Relaxed structures: Fm-3m Ar(110) on F-43m GaN(110)

3 cells of Ar(110) on 4 of GaN(110), with [1-1-2] along [1-10]; the film is strained by +0.3% and +0.3% in the plane and +0.0% along its normal. The learned potential PET-MAD placed the film on the substrate, for up to three pairs of terminations. DFT then relaxed up to 6 Å on each side of the interface, with the rest of the substrate held and the rest of the film rigid, and the same atoms of each slab alone.

The interface (Ar30Ga48N48), relaxed in r2SCAN+rVV10:
126
Lattice="6.359 0 0 0 8.993 0 0 0 51.2" pbc="T T F"
N 0.003 3.362 6.841
N 3.182 3.362 6.841
N 0.003 7.858 6.841
N 3.182 7.858 6.841
Ga 1.592 2.466 7.069
Ga 4.771 2.466 7.069
Ga 1.592 6.962 7.069
Ga 4.771 6.962 7.069
Ga 0.002 0.015 8.399
Ga 3.182 0.015 8.399
N 1.591 1.116 8.439
N 4.771 1.116 8.439
Ga 0.002 4.512 8.399
Ga 3.182 4.512 8.399
N 1.591 5.612 8.439
N 4.771 5.612 8.439
N 0.001 3.382 10.024
N 3.18 3.382 10.024
N 0.001 7.878 10.024
N 3.18 7.878 10.024
Ga 1.591 2.258 10.051
Ga 4.77 2.258 10.051
Ga 1.591 6.754 10.051
Ga 4.77 6.754 10.051
Ga 0 0 11.617
Ga 3.179 0 11.617
N 1.59 1.124 11.617
N 4.769 1.124 11.617
Ga 0 4.497 11.617
Ga 3.179 4.497 11.617
N 1.59 5.621 11.617
N 4.769 5.621 11.617
Ga 1.59 2.248 13.206
Ga 4.769 2.248 13.206
N 0 3.372 13.206
N 3.179 3.372 13.206
Ga 1.59 6.745 13.206
Ga 4.769 6.745 13.206
N 0 7.869 13.206
N 3.179 7.869 13.206
Ga 0 0 14.796
Ga 3.179 0 14.796
N 1.59 1.124 14.796
N 4.769 1.124 14.796
Ga 0 4.497 14.796
Ga 3.179 4.497 14.796
N 1.59 5.621 14.796
N 4.769 5.621 14.796
Ga 1.59 2.248 16.386
Ga 4.769 2.248 16.386
N 0 3.372 16.386
N 3.179 3.372 16.386
Ga 1.59 6.745 16.386
Ga 4.769 6.745 16.386
N 0 7.869 16.386
N 3.179 7.869 16.386
Ga 0 0 17.976
Ga 3.179 0 17.976
N 1.59 1.124 17.976
N 4.769 1.124 17.976
Ga 0 4.497 17.976
Ga 3.179 4.497 17.976
N 1.59 5.621 17.976
N 4.769 5.621 17.976
Ga 1.588 2.244 19.567
Ga 4.768 2.244 19.567
N 3.178 3.368 19.56
N 6.358 3.369 19.561
Ga 1.589 6.742 19.567
Ga 4.767 6.741 19.568
N 3.178 7.865 19.56
N 6.357 7.864 19.56
Ga 3.177 0.001 21.137
Ga 6.357 0.002 21.135
Ga 3.177 4.501 21.133
Ga 6.356 4.501 21.135
N 1.587 1.126 21.152
N 4.767 1.125 21.152
N 1.587 5.626 21.154
N 4.766 5.626 21.155
N 3.176 3.356 22.741
N 6.355 3.358 22.742
N 3.176 7.856 22.75
N 6.356 7.854 22.749
Ga 1.585 2.258 22.781
Ga 4.767 2.257 22.781
Ga 1.587 6.754 22.787
Ga 4.765 6.754 22.789
Ga 3.177 0.213 24.129
Ga 6.357 0.219 24.118
Ga 3.174 4.704 24.116
Ga 6.353 4.701 24.124
N 1.587 1.12 24.343
N 4.767 1.118 24.345
N 1.584 5.602 24.344
N 4.763 5.603 24.35
Ar 3.021 7.673 26.568
Ar 0.231 3.306 26.922
Ar 6.196 6.892 27.608
Ar 3.557 1.782 27.68
Ar 3.024 4.981 28.628
Ar 0.625 0.852 29.656
Ar 3.63 8.072 30.217
Ar 0.386 5.666 31.027
Ar 4.457 2.775 31.109
Ar 1.442 2.715 32.969
Ar 3.562 5.712 32.969
Ar 5.681 8.71 32.969
Ar 4.621 2.715 34.8
Ar 0.382 5.712 34.8
Ar 2.502 8.71 34.8
Ar 1.442 2.715 36.631
Ar 3.562 5.712 36.631
Ar 5.681 8.71 36.631
Ar 4.621 2.715 38.462
Ar 0.382 5.712 38.462
Ar 2.502 8.71 38.462
Ar 1.434 2.711 40.442
Ar 3.554 5.709 40.442
Ar 5.673 8.706 40.442
Ar 4.61 2.719 42.361
Ar 0.37 5.716 42.361
Ar 2.49 8.714 42.361
Ar 1.435 2.731 44.27
Ar 3.555 5.728 44.27
Ar 5.674 8.726 44.27

The strained slab of Fm-3m Ar(110) alone (Ar30), relaxed in r2SCAN+rVV10:
30
Lattice="6.359 0 0 0 8.993 0 0 0 30.24" pbc="T T F"
Ar 4.644 2.725 6.598
Ar 0.405 5.723 6.592
Ar 2.524 8.716 6.6
Ar 1.467 2.709 8.497
Ar 3.58 5.702 8.504
Ar 5.704 8.707 8.496
Ar 4.647 2.707 10.412
Ar 0.408 5.711 10.411
Ar 2.533 8.702 10.414
Ar 1.476 2.704 12.347
Ar 3.596 5.701 12.347
Ar 5.716 8.699 12.347
Ar 4.656 2.704 14.178
Ar 0.417 5.701 14.178
Ar 2.536 8.699 14.178
Ar 1.476 2.704 16.009
Ar 3.596 5.701 16.009
Ar 5.716 8.699 16.009
Ar 4.656 2.704 17.84
Ar 0.417 5.701 17.84
Ar 2.536 8.699 17.84
Ar 1.469 2.7 19.82
Ar 3.589 5.697 19.82
Ar 5.708 8.695 19.82
Ar 4.644 2.708 21.739
Ar 0.405 5.705 21.739
Ar 2.525 8.703 21.739
Ar 1.47 2.72 23.648
Ar 3.589 5.717 23.648
Ar 5.709 8.715 23.648
